Relaxed structures from a DFT study of an adatom of Cu on free-standing monolayer h-BN

They can include metastable forms and reference structures, such as a clean host or a free molecule. Learned potentials proposed many of the starting structures, and made any amorphous part.

A slab (B81CuN81, charge -1), relaxed in HSE06:
163
Lattice="22.4557 0 0 -11.2278 19.4472 0 0 0 16" pbc="T T F"
B 7.481 -0.002 6.62
B 9.979 -0.001 6.604
B 12.476 -0.001 6.611
B 14.974 -0.002 6.638
N 7.484 1.44 6.621
N 9.98 1.44 6.603
N 12.476 1.44 6.611
N 14.971 1.44 6.64
B 6.231 2.157 6.644
B 8.73 2.159 6.61
B 11.228 2.159 6.605
B 13.726 2.159 6.624
N 6.236 3.601 6.636
N 8.732 3.601 6.607
N 11.228 3.601 6.603
N 13.724 3.601 6.62
B 4.984 4.317 6.648
B 7.481 4.319 6.617
B 9.979 4.32 6.602
B 12.477 4.32 6.608
B 14.974 4.319 6.631
N -2.495 5.764 6.647
N 0 5.765 6.649
N 2.494 5.764 6.641
N 4.989 5.762 6.627
N 7.484 5.762 6.608
N 9.98 5.762 6.599
N 12.476 5.762 6.603
N 14.971 5.762 6.619
N 17.467 5.762 6.637
B -3.739 6.48 6.633
B -1.246 6.48 6.637
B 1.246 6.48 6.636
B 3.739 6.48 6.628
B 6.234 6.481 6.614
B 8.731 6.482 6.602
B 11.228 6.482 6.6
B 13.725 6.482 6.608
B 16.221 6.481 6.622
N -3.742 7.924 6.614
N -1.247 7.925 6.615
N 1.247 7.925 6.615
N 3.742 7.924 6.613
N 6.237 7.923 6.606
N 8.732 7.923 6.601
N 11.228 7.923 6.6
N 13.723 7.923 6.604
N 16.219 7.923 6.609
B -4.989 8.643 6.608
B -2.494 8.642 6.609
B 0 8.642 6.61
B 2.494 8.642 6.611
B 4.989 8.643 6.608
B 7.484 8.644 6.605
B 9.98 8.645 6.604
B 12.476 8.645 6.605
B 14.972 8.644 6.606
N -4.99 10.084 6.6
N -2.495 10.084 6.598
N 0 10.085 6.6
N 2.495 10.085 6.603
N 4.989 10.084 6.606
N 7.485 10.084 6.609
N 9.98 10.085 6.612
N 12.475 10.085 6.611
N 14.971 10.084 6.604
B -6.237 10.806 6.603
B -3.742 10.804 6.598
B -1.247 10.804 6.597
B 1.247 10.804 6.6
B 3.742 10.804 6.605
B 6.237 10.806 6.611
B 8.733 10.808 6.617
B 11.228 10.809 6.621
B 13.723 10.808 6.613
N -6.237 12.245 6.605
N -3.742 12.244 6.594
N -1.247 12.245 6.592
N 1.247 12.245 6.597
N 3.742 12.244 6.606
N 6.237 12.245 6.617
N 8.732 12.246 6.632
N 11.228 12.246 6.641
N 13.723 12.246 6.625
B -7.486 12.969 6.622
B -4.99 12.966 6.602
B -2.495 12.965 6.593
B 0 12.965 6.594
B 2.495 12.965 6.603
B 4.99 12.966 6.616
B 7.486 12.969 6.633
B 12.475 12.973 6.648
N -7.484 14.405 6.633
N -4.989 14.405 6.605
N -2.494 14.405 6.593
N 0 14.405 6.594
N 2.494 14.405 6.605
N 4.988 14.405 6.622
N 7.483 14.405 6.648
B -6.239 15.128 6.625
B -3.743 15.126 6.601
B -1.248 15.125 6.595
B 1.248 15.125 6.601
B 3.743 15.126 6.617
B 6.239 15.128 6.643
N -6.235 16.565 6.636
N -3.741 16.565 6.605
N -1.247 16.565 6.596
N 1.247 16.565 6.603
N 3.741 16.565 6.623
B -4.993 17.286 6.624
B -2.496 17.286 6.602
B 0 17.286 6.601
B 2.496 17.286 6.616
B 4.993 17.286 6.645
N -4.989 18.726 6.631
N -2.495 18.726 6.605
N 0 18.726 6.602
N 2.495 18.726 6.619
N 4.989 1.44 6.675
N 17.466 1.44 6.695
B 3.731 2.154 6.716
B 16.225 2.157 6.664
B 18.725 2.154 6.732
N -1.247 3.605 6.705
N 1.247 3.605 6.699
N 3.741 3.601 6.679
N 16.219 3.601 6.653
N 18.714 3.601 6.693
B -2.489 4.317 6.683
B 0 4.317 6.688
B 2.489 4.317 6.675
B 17.472 4.317 6.662
B 9.981 12.973 6.653
N 9.98 14.406 6.685
N 12.476 14.406 6.679
B -8.734 15.133 6.669
B 8.734 15.133 6.681
B 11.228 15.139 6.721
N -8.73 16.565 6.691
N 6.235 16.565 6.656
N 8.73 16.565 6.705
B -7.489 17.289 6.676
B 7.489 17.289 6.694
N -7.483 18.725 6.69
N 4.989 18.726 6.653
N 7.482 18.725 6.709
B -6.245 19.445 6.667
B 6.245 19.444 6.687
N 2.495 1.44 6.781
N 19.961 1.44 6.794
B -1.234 2.154 6.789
B 1.235 2.154 6.782
N 11.228 16.566 6.784
B -9.98 17.301 6.779
B 9.98 17.301 6.786
B -8.745 19.439 6.777
B 8.745 19.439 6.791
N 0 1.453 6.858
N -9.969 18.72 6.852
N 9.969 18.72 6.86
B 0.001 0 7.188
Cu -11.22 19.445 9.408

A slab (B81CuN81, charge -2, net moment 1 μB), relaxed in r2SCAN+rVV10:
163
Lattice="22.4948 0 0 -11.2474 19.4811 0 0 0 16" pbc="T T F"
B 7.496 -0.001 6.703
B 9.997 -0.001 6.699
B 12.498 -0.001 6.7
B 14.999 -0.001 6.705
N 4.999 1.442 6.729
N 7.499 1.442 6.706
N 9.998 1.443 6.701
N 12.497 1.443 6.701
N 14.997 1.442 6.708
N 17.496 1.442 6.733
B 6.243 2.162 6.717
B 8.746 2.163 6.704
B 11.248 2.164 6.702
B 13.749 2.163 6.705
B 16.252 2.162 6.719
N -1.25 3.612 6.726
N 1.25 3.612 6.725
N 3.749 3.608 6.729
N 6.248 3.607 6.715
N 8.748 3.607 6.705
N 11.248 3.607 6.703
N 13.747 3.607 6.706
N 16.247 3.607 6.716
N 18.746 3.608 6.732
B -2.495 4.326 6.722
B 0 4.326 6.721
B 2.495 4.326 6.72
B 4.994 4.326 6.717
B 7.495 4.327 6.709
B 9.997 4.328 6.704
B 12.498 4.328 6.704
B 15 4.327 6.709
B 17.501 4.326 6.719
N -2.499 5.775 6.704
N 0 5.776 6.702
N 2.499 5.775 6.703
N 4.998 5.773 6.706
N 7.498 5.772 6.705
N 9.998 5.772 6.704
N 12.497 5.772 6.704
N 14.997 5.772 6.705
N 17.497 5.773 6.707
B -3.747 6.492 6.704
B -1.248 6.493 6.701
B 1.249 6.493 6.7
B 3.747 6.492 6.703
B 6.246 6.492 6.704
B 8.747 6.493 6.704
B 11.248 6.494 6.704
B 13.748 6.493 6.704
B 16.249 6.492 6.705
N -3.749 7.938 6.698
N -1.25 7.939 6.695
N 1.25 7.939 6.694
N 3.749 7.938 6.698
N 6.248 7.937 6.701
N 8.748 7.937 6.702
N 11.248 7.937 6.703
N 13.747 7.937 6.702
N 16.247 7.937 6.701
B -4.998 8.658 6.699
B -2.499 8.658 6.696
B 0 8.658 6.694
B 2.499 8.658 6.696
B 4.998 8.658 6.699
B 7.498 8.659 6.702
B 9.998 8.66 6.704
B 12.498 8.66 6.703
B 14.998 8.659 6.701
N -4.998 10.102 6.696
N -2.499 10.102 6.694
N 0 10.103 6.693
N 2.499 10.102 6.694
N 4.998 10.102 6.697
N 7.498 10.102 6.701
N 9.998 10.102 6.705
N 12.497 10.102 6.704
N 14.997 10.102 6.7
B -6.248 10.824 6.699
B -3.749 10.823 6.695
B -1.249 10.823 6.693
B 1.25 10.823 6.694
B 3.749 10.823 6.696
B 6.248 10.824 6.699
B 8.748 10.826 6.704
B 11.248 10.826 6.708
B 13.747 10.826 6.704
N -6.247 12.265 6.698
N -3.748 12.266 6.693
N -1.249 12.266 6.692
N 1.25 12.266 6.693
N 3.748 12.266 6.694
N 6.247 12.265 6.699
N 8.747 12.266 6.707
N 11.248 12.266 6.715
N 13.748 12.266 6.706
B -7.498 12.99 6.703
B -4.998 12.988 6.696
B -2.499 12.987 6.693
B 0 12.987 6.693
B 2.499 12.987 6.694
B 4.999 12.988 6.696
B 7.498 12.99 6.704
B 9.998 12.994 6.718
B 12.497 12.994 6.718
N -7.496 14.429 6.704
N -4.996 14.429 6.695
N -2.498 14.43 6.693
N 0 14.43 6.693
N 2.498 14.43 6.694
N 4.997 14.429 6.696
N 7.496 14.429 6.705
N 9.997 14.431 6.733
N 12.498 14.431 6.731
B -8.748 15.158 6.721
B -6.249 15.153 6.701
B -3.749 15.152 6.695
B -1.249 15.152 6.694
B 1.25 15.152 6.694
B 3.749 15.152 6.696
B 6.249 15.153 6.702
B 8.749 15.158 6.723
N -8.744 16.592 6.725
N -6.245 16.593 6.702
N -3.747 16.594 6.694
N -1.249 16.594 6.694
N 1.249 16.594 6.694
N 3.747 16.594 6.696
N 6.245 16.593 6.705
N 8.744 16.593 6.727
B -7.501 17.318 6.72
B -5 17.316 6.701
B -2.5 17.316 6.696
B 0 17.316 6.696
B 2.5 17.316 6.697
B 5 17.316 6.703
B 7.501 17.318 6.723
N -7.494 18.757 6.724
N -4.996 18.758 6.704
N -2.498 18.759 6.698
N 0 18.759 6.697
N 2.499 18.759 6.7
N 4.997 18.758 6.706
N 7.494 18.758 6.728
B -6.254 19.479 6.72
B 6.254 19.479 6.724
N 2.499 1.443 6.793
N 19.996 1.443 6.794
N 0 1.457 6.838
B -1.238 2.159 6.788
B 1.238 2.159 6.787
B 3.739 2.158 6.755
B 18.756 2.159 6.757
B 11.248 15.164 6.757
N 11.248 16.595 6.794
B -9.996 17.33 6.788
B 9.997 17.33 6.789
N -9.985 18.752 6.837
N 9.986 18.753 6.839
B -8.758 19.473 6.787
B 8.759 19.474 6.789
B 0.001 0 7.16
Cu -11.239 19.479 9.308

A slab (B81CuN81, charge +1), relaxed in HSE06:
163
Lattice="22.4557 0 0 -11.2278 19.4472 0 0 0 16" pbc="T T F"
B 9.984 0.002 6.841
B 12.475 0.001 6.83
B 14.967 0.002 6.841
N 9.981 1.441 6.838
N 12.475 1.441 6.828
N 14.97 1.441 6.838
B 8.738 2.164 6.848
B 11.23 2.162 6.829
B 13.721 2.162 6.829
B 16.213 2.164 6.848
N 8.734 3.602 6.841
N 11.228 3.602 6.825
N 13.723 3.602 6.825
N 16.217 3.602 6.84
B 7.49 4.325 6.848
B 9.983 4.323 6.829
B 12.475 4.322 6.822
B 14.968 4.323 6.828
B 17.46 4.325 6.847
N 7.486 5.762 6.838
N 9.981 5.762 6.825
N 12.475 5.762 6.82
N 14.97 5.762 6.824
N 17.464 5.762 6.837
B -3.746 6.484 6.84
B 6.241 6.484 6.841
B 8.735 6.483 6.829
B 11.229 6.482 6.822
B 13.722 6.482 6.821
B 16.216 6.483 6.828
N -3.743 7.923 6.832
N -1.248 7.922 6.84
N 1.248 7.921 6.844
N 3.743 7.922 6.841
N 6.239 7.923 6.834
N 8.733 7.923 6.828
N 11.228 7.922 6.825
N 13.723 7.922 6.824
N 16.217 7.923 6.826
B -4.991 8.642 6.829
B -2.496 8.644 6.832
B 0 8.644 6.836
B 2.496 8.644 6.837
B 4.991 8.644 6.834
B 7.487 8.642 6.831
B 9.981 8.641 6.829
B 12.475 8.64 6.828
B 14.97 8.641 6.828
N -4.991 10.083 6.832
N -2.496 10.083 6.829
N 0 10.083 6.829
N 2.495 10.083 6.83
N 4.991 10.083 6.831
N 7.486 10.083 6.834
N 9.981 10.083 6.838
N 12.475 10.082 6.84
N 14.97 10.083 6.837
B -6.238 10.8 6.84
B -3.743 10.803 6.832
B -1.248 10.804 6.828
B 1.248 10.804 6.827
B 3.743 10.804 6.829
B 6.238 10.803 6.834
B 8.733 10.8 6.842
B 11.228 10.798 6.848
B 13.723 10.798 6.847
N -3.744 12.245 6.839
N -1.248 12.245 6.828
N 1.248 12.244 6.825
N 3.743 12.245 6.83
N 6.239 12.244 6.842
B -2.495 12.964 6.836
B 0 12.965 6.827
B 2.495 12.965 6.828
B 4.99 12.964 6.838
N -2.496 14.406 6.843
N 0 14.406 6.829
N 2.496 14.406 6.83
N 4.991 14.406 6.846
B -1.246 15.126 6.836
B 1.248 15.126 6.829
B 3.742 15.126 6.838
N -1.248 16.567 6.84
N 1.248 16.567 6.831
N 3.743 16.567 6.841
B 0.001 17.287 6.833
B 2.494 17.287 6.834
N 0 18.728 6.833
N 2.495 18.728 6.834
B 5.007 0.006 6.943
B 7.493 0.003 6.875
B 17.458 0.003 6.876
B 19.944 0.006 6.943
N 4.993 1.442 6.93
N 7.487 1.442 6.87
N 17.464 1.442 6.87
N 19.958 1.442 6.93
B 3.756 2.172 6.943
B 6.247 2.166 6.888
B 18.703 2.166 6.887
B 21.194 2.172 6.942
N -1.25 3.602 6.906
N 1.248 3.6 6.931
N 3.745 3.602 6.907
N 6.24 3.602 6.871
N 18.711 3.602 6.87
B -0.003 4.328 6.902
B 2.499 4.328 6.902
B 4.997 4.327 6.876
B 19.954 4.327 6.875
N -2.496 5.762 6.855
N 0 5.761 6.872
N 2.496 5.761 6.872
N 4.991 5.762 6.856
B -1.25 6.485 6.854
B 1.248 6.485 6.862
B 3.745 6.485 6.855
N -6.238 12.243 6.855
N 8.733 12.243 6.857
N 11.228 12.242 6.87
N 13.723 12.242 6.87
B -4.989 12.961 6.854
B 7.484 12.961 6.856
B 9.979 12.956 6.876
B 12.475 12.954 6.887
B 14.972 12.956 6.875
N -7.485 14.403 6.906
N -4.992 14.406 6.872
N 7.487 14.406 6.874
N 9.981 14.403 6.907
N 12.475 14.402 6.93
B -6.234 15.12 6.902
B -3.74 15.124 6.862
B 6.235 15.124 6.864
B 8.729 15.119 6.903
B 11.225 15.108 6.943
B 13.726 15.108 6.943
N -6.239 16.567 6.931
N -3.744 16.567 6.872
N 6.239 16.567 6.874
N 8.734 16.567 6.932
B -4.983 17.286 6.902
B -2.492 17.287 6.855
B 4.987 17.287 6.856
B 7.478 17.286 6.903
N -4.988 18.728 6.907
N -2.494 18.728 6.856
N 4.989 18.728 6.857
N 7.483 18.728 6.907
N -0.003 1.443 7.01
N 2.498 1.444 7.01
B 1.248 2.174 6.982
N -8.731 16.562 7.01
N 11.227 16.562 7.01
B -7.474 17.28 6.982
B 9.969 17.28 6.982
N -7.481 18.728 7.01
N 9.976 18.728 7.01
B 2.531 0.021 7.065
B 22.419 0.021 7.065
B 12.475 17.244 7.065
N -9.98 18.727 7.244
Cu -9.98 18.727 9.18

A slab (B81CuN81, net moment 1 μB), relaxed in HSE06:
163
Lattice="22.4557 0 0 -11.2278 19.4472 0 0 0 16" pbc="T T F"
B 2.493 0.003 0.039
B 4.987 0.002 0.036
B 7.482 0.002 0.037
B 9.977 0.002 0.039
B 12.472 0.002 0.043
B 14.967 0.002 0.046
B 17.462 0.002 0.046
B 19.956 0.002 0.044
B 22.451 0.003 0.044
N -0.004 1.443 0.041
N 2.492 1.443 0.037
N 4.987 1.443 0.034
N 7.482 1.443 0.033
N 9.977 1.443 0.037
N 12.472 1.443 0.042
N 14.967 1.443 0.047
N 17.462 1.443 0.049
N 19.957 1.443 0.046
B 1.244 2.163 0.039
B 3.74 2.163 0.034
B 6.235 2.163 0.031
B 8.729 2.163 0.033
B 11.224 2.163 0.038
B 13.719 2.163 0.044
B 16.214 2.163 0.048
B 18.709 2.163 0.048
B 21.204 2.163 0.044
N -1.251 3.604 0.044
N 1.244 3.603 0.037
N 3.739 3.603 0.031
N 6.234 3.603 0.027
N 8.729 3.603 0.028
N 11.224 3.603 0.035
N 13.719 3.603 0.042
N 16.215 3.603 0.048
N 18.71 3.603 0.049
B -0.004 4.324 0.04
B 2.492 4.324 0.032
B 4.987 4.324 0.027
B 7.482 4.324 0.025
B 9.977 4.324 0.029
B 12.472 4.324 0.037
B 14.967 4.324 0.045
B 17.462 4.324 0.048
B 19.957 4.324 0.047
N -2.499 5.764 0.046
N -0.003 5.764 0.039
N 2.492 5.764 0.03
N 4.987 5.764 0.023
N 7.482 5.764 0.021
N 9.977 5.764 0.025
N 12.472 5.764 0.033
N 14.967 5.764 0.042
N 17.462 5.764 0.047
B -1.251 6.484 0.042
B 1.244 6.484 0.034
B 3.739 6.485 0.025
B 6.234 6.484 0.02
B 8.729 6.484 0.021
B 11.224 6.484 0.027
B 13.719 6.484 0.037
B 16.215 6.484 0.044
B 18.71 6.484 0.046
N -3.746 7.925 0.045
N -1.251 7.925 0.041
N 1.244 7.925 0.032
N 3.739 7.925 0.023
N 6.234 7.925 0.018
N 8.729 7.925 0.018
N 11.224 7.925 0.025
N 13.719 7.925 0.034
N 16.215 7.925 0.042
B -2.499 8.645 0.043
B -0.003 8.645 0.036
B 2.492 8.645 0.027
B 4.987 8.645 0.02
B 7.482 8.645 0.017
B 9.977 8.645 0.021
B 12.472 8.645 0.029
B 14.967 8.645 0.038
B 17.462 8.645 0.043
N -4.994 10.086 0.042
N -2.498 10.086 0.042
N -0.003 10.086 0.036
N 2.492 10.086 0.027
N 4.987 10.086 0.02
N 7.482 10.086 0.017
N 9.977 10.086 0.02
N 12.472 10.086 0.028
N 14.967 10.086 0.036
B -3.746 10.806 0.042
B -1.251 10.806 0.039
B 1.244 10.806 0.032
B 3.739 10.806 0.024
B 6.234 10.806 0.019
B 8.729 10.806 0.019
B 11.224 10.806 0.024
B 13.719 10.806 0.032
B 16.215 10.806 0.039
N -6.241 12.247 0.039
N -3.746 12.247 0.042
N -1.251 12.247 0.039
N 1.244 12.247 0.034
N 3.739 12.247 0.027
N 6.234 12.247 0.022
N 8.729 12.246 0.022
N 11.224 12.246 0.026
N 13.719 12.246 0.033
B -4.994 12.967 0.041
B -2.498 12.967 0.041
B -0.003 12.967 0.038
B 2.492 12.967 0.032
B 4.987 12.967 0.027
B 7.482 12.967 0.024
B 9.977 12.967 0.026
B 12.472 12.967 0.03
B 14.967 12.967 0.036
N -7.489 14.407 0.037
N -4.994 14.407 0.04
N -2.499 14.407 0.041
N -0.003 14.407 0.039
N 2.492 14.407 0.035
N 4.987 14.407 0.031
N 7.482 14.407 0.029
N 9.977 14.407 0.029
N 12.472 14.407 0.033
B -6.241 15.128 0.039
B -3.746 15.128 0.041
B -1.251 15.128 0.041
B 1.244 15.128 0.039
B 3.739 15.128 0.035
B 6.234 15.128 0.033
B 8.729 15.127 0.031
B 11.224 15.127 0.033
B 13.72 15.127 0.036
N -8.736 16.568 0.037
N -6.241 16.568 0.039
N -3.746 16.568 0.04
N -1.251 16.568 0.041
N 1.244 16.568 0.041
N 3.739 16.568 0.04
N 6.234 16.568 0.038
N 8.729 16.568 0.036
N 11.224 16.568 0.036
B -7.488 17.288 0.038
B -4.993 17.288 0.039
B -2.498 17.288 0.041
B -0.003 17.288 0.042
B 2.492 17.288 0.042
B 4.987 17.288 0.041
B 7.482 17.288 0.039
B 9.977 17.288 0.038
B 12.472 17.287 0.039
N -9.983 18.729 0.042
N -7.488 18.729 0.037
N -4.993 18.729 0.037
N -2.498 18.729 0.039
N -0.003 18.729 0.042
N 2.492 18.729 0.044
N 4.987 18.729 0.045
N 7.482 18.729 0.043
N 9.976 18.729 0.041
Cu -10.657 19.105 3.259

A slab (B81CuN81, net moment 1 μB), relaxed in HSE06:
163
Lattice="22.4557 0 0 -11.2278 19.4472 0 0 0 16" pbc="T T F"
N 2.495 1.423 0.05
N 4.99 1.423 0.043
N 7.485 1.423 0.041
N 9.98 1.423 0.042
N 12.475 1.423 0.042
N 14.97 1.423 0.044
B 3.743 2.143 0.045
B 6.238 2.143 0.041
B 8.733 2.143 0.04
B 11.228 2.143 0.041
B 13.723 2.143 0.042
B 16.217 2.143 0.046
N 3.744 3.584 0.04
N 6.238 3.584 0.037
N 8.733 3.584 0.037
N 11.228 3.584 0.038
N 13.722 3.584 0.038
N 16.217 3.584 0.041
B 2.498 4.305 0.045
B 4.991 4.304 0.036
B 7.486 4.304 0.035
B 9.98 4.304 0.036
B 12.475 4.304 0.036
B 14.969 4.304 0.037
B 17.462 4.305 0.046
N 0.001 5.746 0.05
N 2.496 5.745 0.036
N 4.991 5.745 0.031
N 7.485 5.745 0.031
N 9.98 5.745 0.032
N 12.475 5.745 0.032
N 14.97 5.745 0.032
N 17.465 5.745 0.037
B -1.248 6.467 0.045
B 1.25 6.467 0.036
B 3.744 6.466 0.03
B 6.238 6.465 0.029
B 8.733 6.465 0.03
B 11.228 6.465 0.031
B 13.722 6.465 0.03
B 16.217 6.466 0.031
B 18.71 6.467 0.037
N -3.743 7.906 0.024
N -1.248 7.905 0.027
N 1.248 7.906 0.024
N 3.743 7.906 0.023
N 6.238 7.906 0.025
N 8.733 7.905 0.027
N 11.228 7.905 0.028
N 13.723 7.906 0.026
N 16.217 7.906 0.024
B -2.496 8.626 0.023
B 0 8.626 0.023
B 2.496 8.627 0.021
B 4.991 8.626 0.023
B 7.485 8.626 0.026
B 9.98 8.626 0.027
B 12.475 8.626 0.026
B 14.97 8.626 0.024
B 17.465 8.627 0.022
N -4.99 10.067 0.018
N -2.495 10.066 0.017
N 0 10.066 0.017
N 2.495 10.067 0.018
N 4.99 10.066 0.021
N 7.485 10.066 0.025
N 9.98 10.066 0.026
N 12.475 10.066 0.025
N 14.97 10.066 0.022
B -3.743 10.787 0.018
B -1.248 10.787 0.017
B 1.248 10.787 0.018
B 3.743 10.787 0.02
B 6.238 10.787 0.024
B 8.733 10.786 0.026
B 11.228 10.786 0.026
B 13.723 10.787 0.024
B 16.218 10.787 0.02
N -6.238 12.227 0.022
N -3.743 12.227 0.019
N -1.248 12.227 0.018
N 1.248 12.227 0.019
N 3.743 12.227 0.022
N 6.238 12.227 0.026
N 8.733 12.227 0.028
N 11.228 12.227 0.028
N 13.723 12.227 0.026
B -4.99 12.947 0.023
B -2.495 12.947 0.021
B 0 12.947 0.021
B 2.495 12.947 0.023
B 4.99 12.947 0.026
B 7.485 12.947 0.029
B 9.98 12.947 0.03
B 12.475 12.947 0.029
B 14.97 12.947 0.026
N -7.485 14.388 0.03
N -4.99 14.388 0.027
N -2.495 14.388 0.025
N 0 14.388 0.026
N 2.495 14.388 0.028
N 4.99 14.388 0.031
N 7.485 14.388 0.032
N 9.98 14.387 0.033
N 12.475 14.388 0.032
B -6.238 15.108 0.032
B -3.743 15.108 0.029
B -1.248 15.108 0.029
B 1.247 15.108 0.03
B 3.743 15.108 0.032
B 6.238 15.108 0.034
B 8.733 15.107 0.035
B 11.228 15.107 0.035
B 13.723 15.108 0.034
N -8.733 16.548 0.038
N -6.238 16.549 0.036
N -3.743 16.549 0.035
N -1.248 16.549 0.035
N 1.248 16.549 0.036
N 3.743 16.549 0.037
N 6.237 16.548 0.039
N 8.733 16.548 0.041
N 11.228 16.548 0.041
B -7.485 17.269 0.04
B -4.99 17.269 0.038
B -2.495 17.269 0.037
B 0 17.269 0.038
B 2.495 17.269 0.039
B 4.99 17.269 0.041
B 7.485 17.268 0.043
B 9.98 17.267 0.045
B 12.476 17.268 0.042
N -9.98 18.709 0.047
N -7.485 18.709 0.043
N -4.99 18.709 0.041
N -2.495 18.709 0.041
N 0 18.709 0.041
N 2.495 18.709 0.042
N 4.99 18.709 0.045
N 7.485 18.709 0.048
B -8.732 19.429 0.048
B -6.238 19.43 0.043
B -3.743 19.43 0.042
B -1.248 19.43 0.042
B 1.247 19.43 0.042
B 3.742 19.43 0.044
B 6.237 19.429 0.049
N 0.001 1.421 0.066
N 17.465 1.423 0.051
N 19.96 1.421 0.067
B 1.249 2.142 0.062
B 18.711 2.142 0.063
B 21.208 2.131 0.096
N -1.248 3.584 0.141
N 1.249 3.584 0.059
N 18.711 3.584 0.06
B 0.011 4.31 0.087
B 19.95 4.31 0.088
N -2.496 5.746 0.05
N 9.98 18.708 0.053
B 8.732 19.426 0.056
B 11.228 19.426 0.056
Cu -1.243 3.597 2.493

A slab (B81CuN81, net moment 1 μB), relaxed in HSE06:
163
Lattice="22.4557 0 0 -11.2278 19.4472 0 0 0 16" pbc="T T F"
B 14.97 0 6.749
N 12.475 1.44 6.749
N 14.97 1.44 6.736
N 17.465 1.441 6.748
B 13.723 2.161 6.737
B 16.217 2.161 6.736
N 11.228 3.601 6.749
N 13.723 3.601 6.73
N 16.218 3.601 6.728
N 18.713 3.601 6.744
B 12.475 4.322 6.738
B 14.97 4.322 6.727
B 17.465 4.322 6.733
N -2.495 5.762 6.748
N 12.475 5.762 6.739
N 14.97 5.762 6.729
N 17.465 5.762 6.732
B -3.743 6.483 6.742
B 11.228 6.482 6.75
B 13.723 6.482 6.738
B 16.218 6.482 6.735
N 13.723 7.923 6.75
N 16.218 7.923 6.746
B 7.486 0 6.821
B 9.981 0 6.788
B 12.475 0 6.76
B 17.464 0 6.761
B 19.957 0.001 6.8
N -0.001 1.442 6.832
N 4.991 1.441 6.837
N 7.486 1.441 6.809
N 9.981 1.44 6.776
N 19.96 1.441 6.783
B -1.25 2.163 6.797
B 1.247 2.163 6.835
B 3.745 2.163 6.835
B 6.239 2.162 6.816
B 8.733 2.161 6.786
B 11.228 2.161 6.757
B 18.712 2.161 6.757
N -1.248 3.602 6.775
N 1.247 3.601 6.806
N 3.743 3.602 6.811
N 6.238 3.601 6.799
N 8.733 3.601 6.775
B -2.496 4.322 6.755
B 0 4.322 6.784
B 2.495 4.322 6.802
B 4.991 4.322 6.798
B 7.486 4.322 6.782
B 9.981 4.322 6.759
N 0 5.762 6.771
N 2.495 5.762 6.785
N 4.99 5.762 6.784
N 7.485 5.762 6.773
N 9.98 5.762 6.755
B -1.248 6.482 6.759
B 1.248 6.482 6.776
B 3.743 6.482 6.782
B 6.238 6.483 6.776
B 8.733 6.482 6.764
N -3.743 7.923 6.75
N -1.248 7.923 6.761
N 1.248 7.923 6.771
N 3.743 7.923 6.775
N 6.238 7.923 6.772
N 8.733 7.923 6.765
N 11.228 7.923 6.757
B -4.99 8.643 6.756
B -2.495 8.643 6.761
B 0 8.643 6.769
B 2.495 8.643 6.774
B 4.99 8.643 6.774
B 7.485 8.643 6.771
B 9.98 8.643 6.766
B 12.475 8.643 6.761
B 14.97 8.643 6.757
N -4.99 10.084 6.775
N -2.495 10.084 6.775
N 0 10.084 6.777
N 2.495 10.084 6.777
N 4.99 10.084 6.775
N 7.485 10.084 6.775
N 9.98 10.083 6.777
N 12.475 10.083 6.779
N 14.971 10.083 6.777
B -6.238 10.803 6.787
B -3.743 10.804 6.785
B -1.248 10.804 6.783
B 1.248 10.804 6.78
B 3.743 10.804 6.778
B 6.238 10.804 6.777
B 8.733 10.803 6.781
B 11.228 10.803 6.787
B 13.723 10.803 6.789
N -6.238 12.244 6.81
N -3.743 12.244 6.804
N -1.248 12.244 6.795
N 1.248 12.244 6.787
N 3.743 12.244 6.78
N 6.238 12.244 6.782
N 8.733 12.244 6.792
N 11.228 12.244 6.805
N 13.723 12.244 6.812
B -7.485 12.963 6.823
B -4.99 12.964 6.817
B -2.495 12.965 6.806
B 0 12.965 6.794
B 2.495 12.965 6.784
B 4.99 12.965 6.781
B 7.485 12.964 6.79
B 9.98 12.963 6.806
B 12.475 12.963 6.821
N -7.485 14.404 6.844
N -4.99 14.405 6.834
N -2.495 14.405 6.817
N 0 14.405 6.798
N 2.495 14.405 6.783
N 4.99 14.405 6.781
N 7.485 14.405 6.795
N 9.98 14.404 6.819
N 12.475 14.404 6.843
B -6.237 15.125 6.849
B -3.742 15.125 6.83
B -1.247 15.126 6.808
B 1.248 15.125 6.788
B 3.743 15.125 6.778
B 6.238 15.125 6.786
B 8.732 15.125 6.811
B 11.227 15.122 6.842
N -3.743 16.566 6.834
N -1.248 16.566 6.806
N 1.248 16.566 6.781
N 3.743 16.566 6.77
N 6.238 16.566 6.781
N 8.733 16.566 6.815
B -4.989 17.286 6.848
B -2.495 17.286 6.818
B 0 17.286 6.788
B 2.495 17.286 6.769
B 4.99 17.286 6.769
B 7.485 17.286 6.793
B 9.978 17.285 6.841
N -4.989 18.727 6.842
N -2.495 18.727 6.81
N 0 18.727 6.778
N 2.495 18.727 6.757
N 4.99 18.727 6.757
N 7.484 18.727 6.782
N 9.978 18.727 6.835
B 2.506 0.007 6.898
B 4.993 0.001 6.853
B 22.444 0.007 6.877
N 2.496 1.442 6.853
B -8.732 15.122 6.856
N -8.732 16.564 6.877
N -6.238 16.566 6.86
N 11.227 16.564 6.859
B -7.483 17.285 6.876
B 12.475 17.274 6.901
N -9.981 18.727 6.949
N -7.483 18.727 6.874
Cu -10.004 18.746 9.273
